Relaxed point defects in ZnBe4Te4Po (R3m)

Each is one defect in a periodic cell, named by the atoms that it adds and removes. Nearby atoms may have rearranged, and its site needn't be the most stable one. Unless it was free, the lattice is the bulk crystal's, which may come from another functional.

One interstitial H atom (Be28HPo7Te28Zn7, charge +1), loosely relaxed in r2SCAN:
71
Lattice="-8.1914 -7.0939 0 2.0478 -10.6409 0 0 -2.3646 16.7518" pbc="T T T"
Zn -4.091 -14.17 0.016
Zn -6.143 -10.641 0.025
Zn -2.059 -10.649 0.034
Zn -4.1 -7.108 0.026
Zn -0.009 -7.09 0.022
Zn -2.054 -3.549 0.025
Zn -0.011 -0.033 0.027
Te -6.17 -17.728 2.638
Te -4.123 -14.179 2.628
Te -6.171 -10.63 2.636
Te -2.079 -10.635 2.643
Te -4.127 -7.084 2.636
Te -0.028 -7.084 2.636
Te -2.076 -3.538 2.637
Be -6.163 -15.363 3.402
Be -4.119 -11.82 3.41
Be -0.021 -11.82 3.408
Be -6.164 -8.272 3.411
Be -2.072 -8.27 3.399
Be -4.117 -4.723 3.406
Be -0.021 -4.722 3.405
Te -2.086 -8.262 5.848
Te -6.172 -15.358 5.854
Te -4.127 -11.815 5.863
Te -0.032 -11.816 5.86
Te -6.175 -8.269 5.864
Te -4.127 -4.72 5.86
Te -0.029 -4.72 5.859
Be -4.117 -16.548 6.628
Be -6.167 -12.999 6.637
Be -2.073 -13.001 6.635
Be -4.117 -9.454 6.631
Be -0.03 -9.446 6.596
Be -2.071 -5.903 6.629
Be -0.023 -2.36 6.632
Te -4.127 -16.541 9.095
Te -6.177 -12.991 9.099
Te -2.081 -13.001 9.096
Te -4.124 -9.451 9.093
Te -0.061 -9.428 9.051
Te -2.087 -5.896 9.09
Te -0.034 -2.352 9.098
Be -6.2 -17.707 9.741
Be -2.07 -10.643 9.845
Be -4.117 -7.099 9.85
Be -0.032 -7.074 9.849
Be -4.122 -14.178 9.862
Be -6.158 -10.628 9.855
Be -2.075 -3.539 9.863
Po -6.43 -17.558 12.309
Po -4.1 -14.194 12.413
Po -6.139 -10.676 12.411
Po -2.033 -10.642 12.408
Po -4.051 -7.091 12.415
Po -0.051 -7.071 12.409
Po -2.056 -3.575 12.418
H -4.629 -18.059 12.536
Be -2.051 -15.378 13.328
Be -6.161 -15.257 13.343
Be -4.076 -11.854 13.323
Be -2.013 -8.316 13.346
Be 0.003 -4.73 13.328
Be -0.055 -11.928 13.374
Be -5.913 -8.438 13.409
Te -6.155 -15.368 15.741
Te -2.051 -15.367 15.736
Te -4.1 -11.828 15.735
Te -0.009 -4.743 15.737
Te -0.008 -11.829 15.764
Te -6.162 -8.273 15.758
Te -2.062 -8.278 15.752

One interstitial H atom (Be28HPo7Te28Zn7, charge -1), loosely relaxed in r2SCAN:
71
Lattice="-8.1914 -7.0939 0 2.0478 -10.6409 0 0 -2.3646 16.7518" pbc="T T T"
Zn -4.087 -7.093 -0.002
Zn -0.053 -7.073 0.055
Te -6.124 -17.81 2.593
Te -3.988 -14.165 2.595
Te -6.125 -10.722 2.573
Te -2.046 -10.622 2.616
Te -4.118 -7.098 2.607
Te -0.028 -7.097 2.618
Te -1.986 -3.516 2.575
Be -6.144 -8.399 3.34
Be -3.98 -4.688 3.342
Be -4.062 -11.836 3.387
Be 0.003 -11.814 3.385
Be -2.044 -8.228 3.352
Be -0.001 -4.783 3.354
Be -5.326 -15.832 3.789
H -4.198 -16.49 4.349
Be -4.154 -16.518 5.792
Te -4.109 -11.816 5.845
Te -0.025 -11.8 5.844
Te -6.171 -8.351 5.798
Te -2.104 -8.263 5.834
Te -4.034 -4.679 5.798
Te -0.022 -4.707 5.834
Te -6.28 -15.292 5.93
Be -6.167 -12.951 6.647
Be -2.053 -12.993 6.634
Be -4.117 -9.453 6.639
Be -0.073 -9.454 6.64
Be -2.049 -5.909 6.637
Be -0.024 -2.362 6.624
Te -4.11 -16.546 9.057
Te -6.165 -12.988 9.1
Te -2.072 -13.001 9.091
Te -0.027 -9.453 9.092
Te -4.12 -9.44 9.095
Te -2.076 -5.897 9.092
Te -0.019 -2.342 9.08
Be -6.105 -17.698 9.854
Be -4.109 -14.242 9.855
Be -6.158 -10.63 9.858
Be -2.065 -10.637 9.862
Be -4.159 -7.054 9.863
Be -0.021 -7.084 9.855
Be -2.054 -3.533 9.855
Po -6.164 -17.731 12.405
Po -4.118 -14.179 12.408
Po -0.018 -14.178 12.405
Po -6.155 -10.623 12.401
Po -2.07 -10.637 12.405
Po -4.11 -7.083 12.405
Po -0.016 -7.085 12.402
Be -6.148 -15.378 13.283
Be -2.059 -15.367 13.279
Be -4.103 -11.827 13.284
Be -0.004 -11.819 13.288
Be -6.148 -8.265 13.281
Be -2.061 -8.272 13.27
Be 0.001 -4.723 13.268
Te -6.176 -15.392 15.709
Te -2.059 -15.363 15.709
Te -4.098 -11.82 15.711
Te -0.014 -11.799 15.717
Te -6.141 -8.272 15.71
Te -2.067 -8.262 15.688
Te 0.004 -4.716 15.694
Zn -4.109 -16.552 16.733
Zn -6.138 -13.03 16.711
Zn -2.041 -13.005 16.745
Zn 2.043 -12.987 16.728
Zn -2.038 -5.903 16.712

One interstitial H atom (Be28HPo7Te28Zn7, atomic moments summing to 0.6 μB), loosely relaxed in r2SCAN:
71
Lattice="-8.1914 -7.0939 0 2.0478 -10.6409 0 0 -2.3646 16.7518" pbc="T T T"
Zn 0.016 -7.098 0.107
Te -6.132 -17.712 2.589
Te -4.085 -14.169 2.591
Te -6.133 -10.616 2.596
Te -2.036 -10.62 2.584
Te -4.089 -7.074 2.592
Te -2.037 -3.518 2.592
Te 0.014 -7.088 2.686
Be -6.114 -15.363 3.398
Be -4.073 -11.805 3.365
Be 0.018 -11.802 3.374
Be -6.128 -8.257 3.375
Be -2.042 -8.269 3.389
Be -4.079 -4.709 3.367
Be 0.016 -4.704 3.386
Te -6.124 -15.353 5.84
Te -4.081 -11.789 5.813
Te 0.01 -11.796 5.824
Te -2.051 -8.259 5.83
Te -6.133 -8.247 5.823
Te -4.083 -4.712 5.814
Te 0.011 -4.701 5.831
Be -4.072 -16.532 6.625
Be -6.112 -12.98 6.594
Be -2.032 -12.99 6.595
Be -4.086 -9.436 6.622
Be 0.014 -9.437 6.604
Be -2.034 -5.892 6.604
Be 0.02 -2.341 6.605
Te -6.118 -12.972 9.034
Te -2.032 -12.978 9.041
Te -2.05 -5.884 9.046
Te -4.087 -16.523 9.066
Te -4.091 -9.431 9.067
Te 0.009 -9.432 9.053
Te 0.007 -2.338 9.052
Be 0.023 -7.06 9.749
Be -6.126 -17.708 9.816
Be -6.127 -10.618 9.826
Be -2.035 -10.624 9.814
Be -2.032 -3.529 9.818
Be -4.064 -14.164 9.854
Be -4.101 -7.065 9.892
Po -6.127 -17.773 12.349
Po -2.044 -10.697 12.347
Po 0.062 -6.937 12.267
Po -4.108 -14.193 12.369
Po -6.129 -10.591 12.373
Po -3.984 -7.14 12.398
Po -2.071 -3.573 12.358
Be -2.106 -15.413 13.206
Be -0.004 -11.886 13.221
Be -6.073 -8.186 13.231
Be -4.116 -11.833 13.253
Be 0.006 -4.653 13.265
Be -1.187 -8.664 13.574
Be 1.184 -8.692 13.587
H -0.004 -9.331 14.011
Te -2.029 -15.356 15.658
Te -4.073 -11.821 15.679
Te 0.012 -11.804 15.677
Te -6.124 -8.259 15.667
Te 0.018 -4.702 15.681
Te -6.136 -15.367 15.788
Te -2.01 -8.265 15.797
Zn -6.132 -20.068 16.714
Zn -4.048 -16.551 16.723
Zn -6.128 -12.971 16.729
Zn -2.019 -13.002 16.712
Zn -4.101 -9.462 16.716
Zn -2.034 -5.865 16.723
